Relaxed structures from a DFT study of interstitial N at the coincidence interface of tetragonal MoSi2(110) with Ti-terminated TiN(111)

They can include metastable forms and reference structures, such as a clean host or a free molecule. Learned potentials proposed many of the starting structures, and made any amorphous part.

A periodic cell (Mo24N28Si48Ti36), relaxed in r2SCAN with the first 30 atoms held:
136
Lattice="9.0347 0 0 4.4959 7.8367 0 1.122 0.6498 23.1592" pbc="T T T"
N 4.575 0.824 18.735
N 7.619 0.826 18.731
N 10.599 6.022 18.735
N 1.582 0.815 18.808
N 3.077 3.427 18.798
N 6.093 3.426 18.796
N 9.101 3.43 18.808
N 4.576 6.045 18.796
N 7.597 6.046 18.795
Ti 10.593 7.781 19.708
Ti 4.598 2.538 19.904
Ti 7.581 2.529 19.942
Ti 9.111 5.201 19.949
Ti 12.098 5.189 19.904
Ti 7.618 7.779 19.949
Ti 13.574 7.781 19.942
Ti 10.602 2.553 20.034
Ti 6.102 5.18 20.008
Si 3.794 1.314 22.154
Si 8.425 1.292 22.162
Si 6.063 2.586 22.18
Si 10.635 5.101 22.154
Si 12.868 6.437 22.18
Si 8.304 6.455 22.191
Mo 10.596 7.782 22.228
Mo 3.839 3.869 22.322
Mo 8.341 3.868 22.303
Mo 6.079 7.775 22.303
Si 10.629 2.568 22.502
Si 6.068 5.16 22.481
Mo 3.845 1.258 1.336
Si 6.102 2.57 1.343
Si 8.349 3.877 1.34
Mo 10.605 5.187 1.336
Si 3.831 6.491 1.343
Si 8.358 6.495 1.294
Si 6.082 7.79 1.341
Si 10.591 7.788 1.287
Mo 8.344 1.254 1.379
Si 1.607 2.585 1.411
Si 3.814 3.864 1.404
Mo 6.107 5.191 1.375
Si 2.732 0.621 3.604
Si 7.233 0.62 3.615
Si 4.959 1.912 3.604
Si 9.471 1.916 3.62
Mo 2.71 3.233 3.623
Mo 7.226 3.231 3.615
Si 4.984 4.551 3.629
Si 9.492 4.553 3.606
Si 7.212 5.841 3.624
Si 11.718 5.842 3.605
Mo 9.472 7.15 3.604
Mo 4.955 7.151 3.618
Mo 3.841 1.282 5.866
Mo 8.357 1.28 5.864
Si 6.112 2.603 5.877
Si 10.63 2.598 5.866
Si 3.834 3.897 5.87
Si 8.337 3.893 5.873
Mo 6.095 5.2 5.883
Mo 10.609 5.201 5.87
Si 8.354 6.512 5.865
Si 12.881 6.509 5.886
Si 6.071 7.796 5.882
Si 10.58 7.8 5.859
Si 2.719 0.633 8.145
Si 7.251 0.648 8.094
Si 4.947 1.945 8.108
Si 9.462 1.926 8.075
Mo 2.717 3.256 8.101
Mo 7.227 3.257 8.144
Si 9.484 4.565 8.145
Si 11.734 5.859 8.148
Mo 9.462 7.162 8.116
Si 4.976 4.558 8.21
Si 7.21 5.86 8.188
Mo 4.955 7.164 8.153
Si 10.605 2.563 10.15
Si 10.62 7.809 10.2
Mo 3.853 1.294 10.338
Mo 8.36 1.28 10.333
Si 6.122 2.482 10.344
Mo 10.606 5.221 10.35
Mo 6.099 5.268 10.401
Si 3.696 3.846 10.488
Si 8.478 3.833 10.488
Si 8.382 6.539 10.48
Si 12.856 6.552 10.497
Si 6.06 7.873 10.51
N 6.092 3.543 11.735
Ti 10.614 2.561 12.642
Ti 9.077 5.181 12.729
Ti 12.123 5.176 12.741
Ti 7.561 7.743 12.731
Ti 10.58 7.742 12.677
Ti 4.599 2.578 12.764
Ti 7.579 2.581 12.764
Ti 13.632 7.751 12.768
Ti 6.086 5.082 12.972
N 3.055 1.669 13.883
N 6.093 1.67 13.876
N 9.132 1.676 13.889
N 10.603 4.291 13.872
N 6.084 6.915 13.935
N 9.077 6.904 13.886
N 12.111 6.905 13.886
N 4.549 4.282 13.97
N 7.626 4.285 13.963
Ti 4.588 0.803 15.05
Ti 10.599 6.04 15.044
Ti 1.579 0.805 15.1
Ti 7.602 0.802 15.056
Ti 3.07 3.416 15.097
Ti 9.11 3.414 15.103
Ti 4.557 6.047 15.14
Ti 7.607 6.054 15.137
Ti 6.086 3.401 15.169
N 4.564 2.549 16.347
N 7.621 2.55 16.346
N 10.609 2.552 16.348
N 9.106 5.151 16.34
N 12.098 5.15 16.34
N 7.575 7.788 16.347
N 10.593 7.774 16.302
N 13.617 7.79 16.346
N 6.089 5.169 16.384
Ti 6.1 1.702 17.545
Ti 9.075 6.899 17.539
Ti 12.119 6.905 17.538
Ti 3.084 1.685 17.579
Ti 9.103 1.682 17.587
Ti 4.591 4.302 17.623
Ti 7.589 4.297 17.637
Ti 10.607 4.3 17.58
Ti 6.079 6.903 17.635

A periodic cell (Mo24N28Si48Ti36), relaxed in r2SCAN with the first 30 atoms held:
136
Lattice="9.0347 0 0 4.4959 7.8367 0 1.122 0.6498 23.1592" pbc="T T T"
N 4.575 0.824 18.735
N 7.619 0.826 18.731
N 10.599 6.022 18.735
N 1.582 0.815 18.808
N 3.077 3.427 18.798
N 6.093 3.426 18.796
N 9.101 3.43 18.808
N 4.576 6.045 18.796
N 7.597 6.046 18.795
Ti 10.593 7.781 19.708
Ti 4.598 2.538 19.904
Ti 7.581 2.529 19.942
Ti 9.111 5.201 19.949
Ti 12.098 5.189 19.904
Ti 7.618 7.779 19.949
Ti 13.574 7.781 19.942
Ti 10.602 2.553 20.034
Ti 6.102 5.18 20.008
Si 3.794 1.314 22.154
Si 8.425 1.292 22.162
Si 6.063 2.586 22.18
Si 10.635 5.101 22.154
Si 12.868 6.437 22.18
Si 8.304 6.455 22.191
Mo 10.596 7.782 22.228
Mo 3.839 3.869 22.322
Mo 8.341 3.868 22.303
Mo 6.079 7.775 22.303
Si 10.629 2.568 22.502
Si 6.068 5.16 22.481
Mo 3.816 1.267 1.334
Si 6.074 2.58 1.339
Si 8.32 3.887 1.341
Mo 10.576 5.196 1.334
Si 3.801 6.501 1.338
Si 8.329 6.505 1.292
Si 6.053 7.799 1.343
Si 10.562 7.799 1.288
Mo 8.315 1.264 1.375
Si 1.577 2.596 1.411
Si 3.786 3.875 1.401
Mo 6.079 5.202 1.376
Si 2.675 0.64 3.599
Si 7.176 0.639 3.611
Si 4.904 1.932 3.6
Si 9.413 1.936 3.619
Mo 2.654 3.253 3.62
Mo 7.17 3.251 3.612
Si 4.926 4.57 3.624
Si 9.436 4.573 3.602
Si 7.156 5.861 3.623
Si 11.661 5.862 3.604
Mo 4.897 7.17 3.613
Mo 9.415 7.17 3.602
Mo 3.76 1.308 5.861
Mo 8.269 1.31 5.862
Si 6.028 2.631 5.871
Si 10.547 2.627 5.863
Si 3.751 3.924 5.868
Si 8.256 3.922 5.868
Mo 6.01 5.228 5.873
Mo 10.525 5.232 5.868
Si 8.275 6.541 5.867
Si 12.793 6.537 5.885
Si 5.982 7.825 5.867
Si 10.497 7.826 5.859
Si 2.591 0.666 8.098
Si 7.138 0.685 8.098
Si 4.86 1.984 8.105
Si 9.354 1.96 8.073
Mo 2.608 3.303 8.094
Mo 7.119 3.298 8.135
Si 9.378 4.6 8.145
Mo 4.843 7.2 8.134
Mo 9.35 7.198 8.138
Si 4.852 4.606 8.188
Si 7.085 5.894 8.162
Si 11.62 5.902 8.162
Si 10.459 2.649 10.143
Mo 3.655 1.37 10.247
Mo 8.223 1.333 10.325
Si 10.468 7.909 10.278
Si 6.066 2.71 10.392
Mo 5.932 5.274 10.408
Mo 10.493 5.26 10.365
Si 8.201 6.43 10.389
Si 3.635 3.883 10.508
Si 8.284 3.881 10.539
Si 12.72 6.612 10.502
Si 5.947 7.951 10.498
N 4.838 0.693 11.721
Ti 10.656 2.554 12.631
Ti 7.655 7.752 12.639
Ti 4.641 2.526 12.669
Ti 12.194 5.17 12.748
Ti 7.623 2.552 12.783
Ti 9.111 5.168 12.757
Ti 10.649 7.734 12.821
Ti 13.662 7.73 12.781
Ti 6.134 5.149 12.94
N 3.128 1.667 13.852
N 6.148 1.688 13.936
N 9.152 1.675 13.873
N 4.619 4.272 13.936
N 7.641 4.279 13.943
N 10.644 4.284 13.871
N 6.133 6.902 13.931
N 9.12 6.876 13.937
N 12.177 6.877 13.936
Ti 1.611 0.796 15.075
Ti 4.625 0.804 15.084
Ti 7.668 0.784 15.104
Ti 3.118 3.423 15.072
Ti 6.122 3.402 15.137
Ti 9.135 3.412 15.091
Ti 4.598 6.027 15.148
Ti 7.634 6.032 15.138
Ti 10.671 6.003 15.094
N 10.636 2.545 16.333
N 4.588 2.554 16.338
N 7.639 2.553 16.344
N 9.123 5.145 16.343
N 7.592 7.788 16.339
N 10.618 7.77 16.317
N 12.129 5.134 16.351
N 6.121 5.159 16.385
N 13.654 7.789 16.351
Ti 6.111 1.701 17.549
Ti 12.131 6.904 17.549
Ti 3.096 1.684 17.581
Ti 9.117 1.682 17.589
Ti 4.599 4.3 17.612
Ti 7.6 4.293 17.639
Ti 10.619 4.294 17.578
Ti 6.088 6.907 17.626
Ti 9.085 6.896 17.551

A periodic cell (Mo24N28Si48Ti36), relaxed in r2SCAN with the first 30 atoms held:
136
Lattice="9.0347 0 0 4.4959 7.8367 0 1.122 0.6498 23.1592" pbc="T T T"
N 4.575 0.824 18.735
N 7.619 0.826 18.731
N 10.599 6.022 18.735
N 1.582 0.815 18.808
N 3.077 3.427 18.798
N 6.093 3.426 18.796
N 9.101 3.43 18.808
N 4.576 6.045 18.796
N 7.597 6.046 18.795
Ti 10.593 7.781 19.708
Ti 4.598 2.538 19.904
Ti 7.581 2.529 19.942
Ti 9.111 5.201 19.949
Ti 12.098 5.189 19.904
Ti 7.618 7.779 19.949
Ti 13.574 7.781 19.942
Ti 10.602 2.553 20.034
Ti 6.102 5.18 20.008
Si 3.794 1.314 22.154
Si 8.425 1.292 22.162
Si 6.063 2.586 22.18
Si 10.635 5.101 22.154
Si 12.868 6.437 22.18
Si 8.304 6.455 22.191
Mo 10.596 7.782 22.228
Mo 3.839 3.869 22.322
Mo 8.341 3.868 22.303
Mo 6.079 7.775 22.303
Si 10.629 2.568 22.502
Si 6.068 5.16 22.481
Mo 3.84 1.245 1.331
Si 6.096 2.558 1.339
Si 8.344 3.864 1.339
Mo 10.599 5.175 1.331
Si 3.825 6.478 1.339
Si 8.353 6.483 1.292
Si 6.077 7.778 1.339
Si 10.586 7.776 1.285
Mo 8.339 1.242 1.374
Si 1.601 2.572 1.41
Si 3.809 3.851 1.402
Mo 6.102 5.179 1.372
Si 2.722 0.597 3.602
Si 7.222 0.595 3.608
Si 4.948 1.887 3.6
Si 9.461 1.891 3.616
Mo 2.699 3.208 3.614
Mo 7.214 3.207 3.61
Si 4.972 4.524 3.625
Si 9.48 4.527 3.602
Si 7.203 5.816 3.615
Si 11.707 5.816 3.6
Mo 4.945 7.125 3.61
Mo 9.461 7.124 3.595
Mo 3.822 1.248 5.858
Mo 8.343 1.244 5.852
Si 6.092 2.56 5.873
Si 10.614 2.559 5.861
Si 3.815 3.854 5.864
Si 8.321 3.853 5.871
Mo 6.075 5.163 5.873
Mo 10.593 5.157 5.858
Si 8.336 6.473 5.851
Si 12.86 6.473 5.872
Si 6.056 7.762 5.872
Si 10.565 7.763 5.853
Si 2.704 0.585 8.131
Si 7.232 0.6 8.073
Si 4.945 1.892 8.14
Si 9.443 1.881 8.076
Mo 2.7 3.208 8.11
Mo 7.196 3.202 8.127
Si 4.94 4.505 8.147
Si 9.461 4.517 8.131
Si 11.71 5.81 8.141
Mo 4.932 7.111 8.128
Mo 9.456 7.121 8.076
Si 7.187 5.807 8.18
Si 10.587 2.543 10.165
Si 10.596 7.782 10.169
Mo 3.824 1.224 10.347
Mo 8.323 1.232 10.319
Mo 10.573 5.171 10.347
Mo 6.069 5.158 10.366
Si 8.395 6.507 10.393
Si 6.11 2.535 10.482
Si 8.407 3.748 10.47
Si 3.769 3.828 10.481
Si 12.849 6.502 10.483
Si 6.008 7.889 10.47
N 7.485 5.98 11.795
Ti 4.606 2.597 12.733
Ti 10.626 2.567 12.654
Ti 12.151 5.167 12.733
Ti 10.61 7.791 12.661
Ti 7.596 2.565 12.771
Ti 9.078 5.18 12.762
Ti 7.582 7.761 12.761
Ti 13.613 7.778 12.771
Ti 6.158 5.213 12.995
N 3.089 1.72 13.89
N 6.095 1.699 13.881
N 9.123 1.697 13.883
N 4.579 4.298 13.936
N 10.636 4.288 13.89
N 9.107 6.92 13.886
N 12.114 6.906 13.882
N 7.626 4.279 13.976
N 6.079 6.951 13.976
Ti 1.586 0.833 15.11
Ti 4.61 0.828 15.051
Ti 7.606 0.818 15.052
Ti 3.093 3.438 15.091
Ti 6.085 3.405 15.143
Ti 9.12 3.426 15.11
Ti 4.554 6.048 15.144
Ti 10.619 6.051 15.052
Ti 7.616 6.057 15.176
N 4.577 2.562 16.348
N 7.623 2.56 16.343
N 9.117 5.158 16.349
N 12.107 5.16 16.348
N 7.584 7.806 16.35
N 10.601 7.786 16.305
N 13.622 7.803 16.343
N 10.615 2.561 16.351
N 6.093 5.175 16.387
Ti 6.103 1.704 17.537
Ti 9.077 6.902 17.55
Ti 12.121 6.911 17.536
Ti 3.09 1.691 17.579
Ti 9.104 1.686 17.594
Ti 4.597 4.308 17.622
Ti 7.592 4.3 17.64
Ti 10.612 4.303 17.579
Ti 6.081 6.91 17.639

A periodic cell (Mo24N28Si48Ti36), relaxed in r2SCAN with the first 30 atoms held:
136
Lattice="9.0347 0 0 4.4959 7.8367 0 1.122 0.6498 23.1592" pbc="T T T"
N 4.575 0.824 18.735
N 7.619 0.826 18.731
N 10.599 6.022 18.735
N 1.582 0.815 18.808
N 3.077 3.427 18.798
N 6.093 3.426 18.796
N 9.101 3.43 18.808
N 4.576 6.045 18.796
N 7.597 6.046 18.795
Ti 10.593 7.781 19.708
Ti 4.598 2.538 19.904
Ti 7.581 2.529 19.942
Ti 9.111 5.201 19.949
Ti 12.098 5.189 19.904
Ti 7.618 7.779 19.949
Ti 13.574 7.781 19.942
Ti 10.602 2.553 20.034
Ti 6.102 5.18 20.008
Si 3.794 1.314 22.154
Si 8.425 1.292 22.162
Si 6.063 2.586 22.18
Si 10.635 5.101 22.154
Si 12.868 6.437 22.18
Si 8.304 6.455 22.191
Mo 10.596 7.782 22.228
Mo 3.839 3.869 22.322
Mo 8.341 3.868 22.303
Mo 6.079 7.775 22.303
Si 10.629 2.568 22.502
Si 6.068 5.16 22.481
Mo 3.834 1.254 1.334
Si 6.09 2.567 1.34
Si 8.337 3.874 1.34
Mo 10.593 5.184 1.334
Si 3.82 6.488 1.341
Si 8.346 6.492 1.292
Si 6.071 7.787 1.341
Si 10.58 7.785 1.287
Mo 8.333 1.251 1.376
Si 1.595 2.582 1.411
Si 3.803 3.861 1.403
Mo 6.095 5.188 1.375
Si 2.709 0.614 3.605
Si 7.211 0.613 3.611
Si 4.936 1.905 3.601
Si 9.448 1.909 3.619
Mo 2.687 3.226 3.62
Mo 7.202 3.224 3.612
Si 4.96 4.543 3.628
Si 9.468 4.545 3.603
Si 7.188 5.833 3.621
Si 11.697 5.835 3.6
Mo 4.933 7.144 3.615
Mo 9.448 7.142 3.6
Mo 3.807 1.272 5.865
Mo 8.324 1.271 5.859
Si 6.073 2.588 5.869
Si 10.598 2.586 5.866
Si 3.798 3.882 5.871
Si 8.3 3.879 5.871
Mo 6.058 5.188 5.879
Mo 10.577 5.189 5.861
Si 8.317 6.501 5.856
Si 12.849 6.499 5.88
Si 6.038 7.786 5.881
Si 10.547 7.791 5.852
Si 2.674 0.62 8.145
Si 7.211 0.633 8.081
Si 4.916 1.927 8.136
Si 9.42 1.915 8.084
Mo 2.673 3.241 8.111
Mo 7.176 3.236 8.135
Si 9.444 4.562 8.104
Si 11.689 5.843 8.14
Mo 9.42 7.148 8.097
Mo 4.913 7.155 8.144
Si 4.921 4.546 8.186
Si 7.163 5.837 8.198
Si 10.573 2.555 10.182
Si 10.581 7.8 10.172
Mo 3.799 1.273 10.343
Mo 8.306 1.265 10.332
Si 8.412 3.795 10.349
Mo 10.547 5.195 10.335
Si 6.046 2.485 10.444
Mo 5.982 5.223 10.382
Si 8.375 6.571 10.442
Si 3.721 3.848 10.506
Si 12.8 6.534 10.474
Si 6.006 7.867 10.517
N 7.485 4.361 11.704
Ti 10.648 2.547 12.659
Ti 4.603 2.593 12.727
Ti 12.167 5.173 12.733
Ti 7.567 7.771 12.73
Ti 10.595 7.768 12.665
Ti 7.585 2.598 12.765
Ti 9.07 5.174 12.768
Ti 13.635 7.749 12.766
Ti 6.178 5.122 12.953
N 3.104 1.68 13.868
N 6.108 1.684 13.875
N 9.127 1.684 13.88
N 4.597 4.29 13.945
N 10.628 4.29 13.874
N 6.104 6.912 13.942
N 9.101 6.909 13.882
N 12.12 6.904 13.879
N 7.643 4.282 14.108
Ti 4.607 0.813 15.036
Ti 10.624 6.04 15.047
Ti 1.597 0.812 15.098
Ti 7.615 0.807 15.053
Ti 3.096 3.422 15.085
Ti 9.133 3.412 15.12
Ti 4.579 6.04 15.116
Ti 6.088 3.398 15.159
Ti 7.621 6.068 15.163
N 4.577 2.555 16.344
N 10.623 2.553 16.347
N 12.112 5.155 16.337
N 7.585 7.798 16.347
N 10.603 7.779 16.298
N 13.625 7.792 16.339
N 7.627 2.545 16.351
N 6.092 5.174 16.388
N 9.124 5.157 16.352
Ti 6.104 1.7 17.547
Ti 9.082 6.9 17.549
Ti 12.125 6.907 17.546
Ti 3.092 1.686 17.573
Ti 9.108 1.68 17.597
Ti 4.595 4.308 17.623
Ti 7.594 4.297 17.639
Ti 10.616 4.301 17.588
Ti 6.079 6.905 17.638

A periodic cell (Mo24N28Si48Ti36), relaxed in r2SCAN with the first 30 atoms held:
136
Lattice="9.0347 0 0 4.4959 7.8367 0 1.122 0.6498 23.1592" pbc="T T T"
N 4.575 0.824 18.735
N 7.619 0.826 18.731
N 10.599 6.022 18.735
N 1.582 0.815 18.808
N 3.077 3.427 18.798
N 6.093 3.426 18.796
N 9.101 3.43 18.808
N 4.576 6.045 18.796
N 7.597 6.046 18.795
Ti 10.593 7.781 19.708
Ti 4.598 2.538 19.904
Ti 7.581 2.529 19.942
Ti 9.111 5.201 19.949
Ti 12.098 5.189 19.904
Ti 7.618 7.779 19.949
Ti 13.574 7.781 19.942
Ti 10.602 2.553 20.034
Ti 6.102 5.18 20.008
Si 3.794 1.314 22.154
Si 8.425 1.292 22.162
Si 6.063 2.586 22.18
Si 10.635 5.101 22.154
Si 12.868 6.437 22.18
Si 8.304 6.455 22.191
Mo 10.596 7.782 22.228
Mo 3.839 3.869 22.322
Mo 8.341 3.868 22.303
Mo 6.079 7.775 22.303
Si 10.629 2.568 22.502
Si 6.068 5.16 22.481
Mo 3.866 1.261 1.331
Si 6.122 2.573 1.342
Si 8.369 3.88 1.336
Mo 10.625 5.19 1.331
Si 3.851 6.494 1.342
Si 8.377 6.497 1.293
Si 6.103 7.793 1.336
Si 10.61 7.791 1.284
Mo 8.364 1.257 1.376
Si 1.626 2.588 1.406
Si 3.835 3.867 1.401
Mo 6.127 5.194 1.369
Si 2.773 0.626 3.599
Si 7.27 0.624 3.608
Si 4.999 1.917 3.599
Si 9.51 1.922 3.61
Mo 2.75 3.239 3.613
Mo 7.265 3.236 3.607
Si 5.025 4.556 3.623
Si 9.53 4.559 3.599
Si 7.254 5.847 3.616
Si 11.757 5.847 3.599
Mo 4.995 7.157 3.607
Mo 9.511 7.154 3.597
Mo 8.414 1.287 5.846
Si 10.695 2.608 5.848
Mo 3.9 1.293 5.858
Si 6.166 2.61 5.873
Si 3.893 3.901 5.855
Si 8.395 3.904 5.861
Mo 6.152 5.21 5.867
Mo 10.669 5.206 5.858
Si 8.415 6.521 5.878
Si 12.938 6.516 5.873
Si 6.136 7.805 5.861
Si 10.634 7.806 5.851
Si 9.56 1.952 8.002
Si 2.802 0.639 8.148
Si 7.314 0.651 8.08
Si 5.034 1.944 8.123
Mo 2.798 3.268 8.099
Mo 7.301 3.267 8.119
Si 9.555 4.579 8.148
Si 11.797 5.866 8.124
Mo 5.038 7.174 8.119
Mo 9.531 7.167 8.117
Si 5.049 4.571 8.171
Si 7.284 5.866 8.185
Si 10.676 2.598 10.133
Mo 8.459 1.313 10.227
Mo 3.943 1.296 10.348
Mo 10.692 5.241 10.348
Si 10.736 7.865 10.297
Si 6.133 2.673 10.365
Mo 6.194 5.234 10.413
Si 12.977 6.456 10.364
Si 8.483 3.83 10.508
Si 3.836 3.869 10.518
Si 8.469 6.552 10.475
Si 6.115 7.918 10.508
N 7.404 0.701 11.816
Ti 10.603 2.554 12.625
Ti 7.543 2.5 12.704
Ti 9.015 5.16 12.741
Ti 7.534 7.717 12.741
Ti 13.528 7.764 12.704
Ti 4.571 2.557 12.754
Ti 12.1 5.158 12.754
Ti 10.523 7.741 12.835
Ti 6.055 5.154 12.953
N 3.05 1.669 13.869
N 9.081 1.673 13.867
N 4.541 4.276 13.943
N 7.566 4.271 13.938
N 10.572 4.28 13.868
N 6.042 6.903 13.938
N 9.015 6.867 13.936
N 6.042 1.687 13.95
N 12.077 6.866 13.951
Ti 1.553 0.792 15.08
Ti 4.527 0.785 15.091
Ti 7.573 0.8 15.107
Ti 3.052 3.413 15.086
Ti 6.058 3.404 15.14
Ti 9.068 3.418 15.08
Ti 4.539 6.026 15.141
Ti 10.541 6 15.091
Ti 7.575 6.034 15.153
N 10.588 2.545 16.334
N 4.551 2.552 16.344
N 7.601 2.554 16.343
N 12.085 5.142 16.344
N 10.569 7.767 16.319
N 13.605 7.788 16.343
N 9.082 5.133 16.353
N 6.062 5.157 16.39
N 7.544 7.788 16.353
Ti 3.073 1.684 17.579
Ti 6.089 1.702 17.552
Ti 9.096 1.681 17.591
Ti 4.58 4.299 17.628
Ti 7.584 4.294 17.627
Ti 10.598 4.292 17.579
Ti 6.072 6.906 17.627
Ti 9.066 6.896 17.551
Ti 12.113 6.9 17.552

A periodic cell (Mo24N28Si48Ti36), relaxed in r2SCAN with the first 30 atoms held:
136
Lattice="9.0347 0 0 4.4959 7.8367 0 1.122 0.6498 23.1592" pbc="T T T"
N 4.575 0.824 18.735
N 7.619 0.826 18.731
N 10.599 6.022 18.735
N 1.582 0.815 18.808
N 3.077 3.427 18.798
N 6.093 3.426 18.796
N 9.101 3.43 18.808
N 4.576 6.045 18.796
N 7.597 6.046 18.795
Ti 10.593 7.781 19.708
Ti 4.598 2.538 19.904
Ti 7.581 2.529 19.942
Ti 9.111 5.201 19.949
Ti 12.098 5.189 19.904
Ti 7.618 7.779 19.949
Ti 13.574 7.781 19.942
Ti 10.602 2.553 20.034
Ti 6.102 5.18 20.008
Si 3.794 1.314 22.154
Si 8.425 1.292 22.162
Si 6.063 2.586 22.18
Si 10.635 5.101 22.154
Si 12.868 6.437 22.18
Si 8.304 6.455 22.191
Mo 10.596 7.782 22.228
Mo 3.839 3.869 22.322
Mo 8.341 3.868 22.303
Mo 6.079 7.775 22.303
Si 10.629 2.568 22.502
Si 6.068 5.16 22.481
Mo 3.876 1.23 1.333
Si 6.132 2.542 1.341
Si 8.379 3.849 1.338
Mo 10.635 5.159 1.335
Si 3.861 6.463 1.343
Si 8.388 6.465 1.292
Si 6.113 7.762 1.335
Si 10.622 7.759 1.284
Mo 8.374 1.226 1.377
Si 1.637 2.555 1.409
Si 3.845 3.834 1.402
Mo 6.137 5.163 1.371
Si 2.791 0.563 3.599
Si 7.293 0.563 3.614
Si 5.02 1.855 3.595
Si 9.531 1.858 3.617
Mo 2.769 3.174 3.619
Mo 7.287 3.174 3.611
Si 5.043 4.49 3.626
Si 9.55 4.494 3.606
Si 7.273 5.783 3.613
Si 11.776 5.783 3.6
Mo 5.014 7.092 3.61
Mo 9.531 7.092 3.599
Mo 3.929 1.201 5.857
Mo 8.451 1.193 5.859
Si 1.684 2.513 5.867
Si 6.205 2.517 5.869
Si 3.918 3.805 5.871
Si 8.428 3.805 5.88
Mo 6.18 5.117 5.87
Mo 10.697 5.109 5.867
Si 3.928 6.42 5.865
Si 8.442 6.422 5.855
Si 6.158 7.711 5.867
Si 10.668 7.714 5.853
Si 2.834 0.519 8.098
Si 7.367 0.54 8.08
Si 5.102 1.833 8.096
Si 9.581 1.816 8.088
Mo 2.838 3.142 8.133
Mo 7.346 3.139 8.128
Si 11.845 5.743 8.144
Mo 5.07 7.042 8.128
Mo 9.58 7.038 8.094
Si 5.104 4.445 8.159
Si 9.601 4.442 8.165
Si 7.337 5.732 8.175
Mo 4.042 1.131 10.245
Si 1.723 2.421 10.241
Si 10.769 7.685 10.17
Mo 8.493 1.158 10.324
Si 3.983 3.896 10.391
Mo 6.269 5.059 10.399
Mo 10.732 5.095 10.362
Si 6.129 7.642 10.379
Si 6.231 2.42 10.466
Si 8.539 3.707 10.545
Si 8.523 6.449 10.477
Si 12.986 6.424 10.532
N 2.82 1.822 11.682
Ti 4.462 2.58 12.668
Ti 10.46 2.652 12.738
Ti 9.007 5.191 12.743
Ti 10.498 7.811 12.667
Ti 7.501 7.858 12.687
Ti 7.53 2.607 12.779
Ti 12.082 5.168 12.763
Ti 13.583 7.803 12.776
Ti 6.018 5.209 12.93
N 6.038 1.718 13.872
N 9.047 1.708 13.912
N 4.527 4.299 13.928
N 7.539 4.325 13.932
N 10.553 4.343 13.91
N 9.034 6.929 13.877
N 12.057 6.933 13.856
N 6.047 6.955 13.924
N 3.036 1.709 14.045
Ti 1.535 0.823 15.125
Ti 4.582 0.821 15.061
Ti 7.561 0.826 15.064
Ti 6.027 3.428 15.113
Ti 3.051 3.454 15.121
Ti 9.045 3.457 15.128
Ti 4.523 6.07 15.132
Ti 7.559 6.087 15.113
Ti 10.57 6.067 15.057
N 4.552 2.571 16.349
N 7.581 2.572 16.343
N 9.074 5.177 16.341
N 12.078 5.17 16.346
N 7.553 7.801 16.35
N 10.562 7.796 16.306
N 13.59 7.807 16.349
N 10.575 2.575 16.361
N 6.064 5.184 16.37
Ti 6.09 1.714 17.545
Ti 9.061 6.903 17.545
Ti 12.104 6.916 17.534
Ti 3.076 1.693 17.587
Ti 9.093 1.69 17.601
Ti 4.583 4.314 17.621
Ti 7.576 4.306 17.633
Ti 10.597 4.306 17.593
Ti 6.067 6.908 17.636
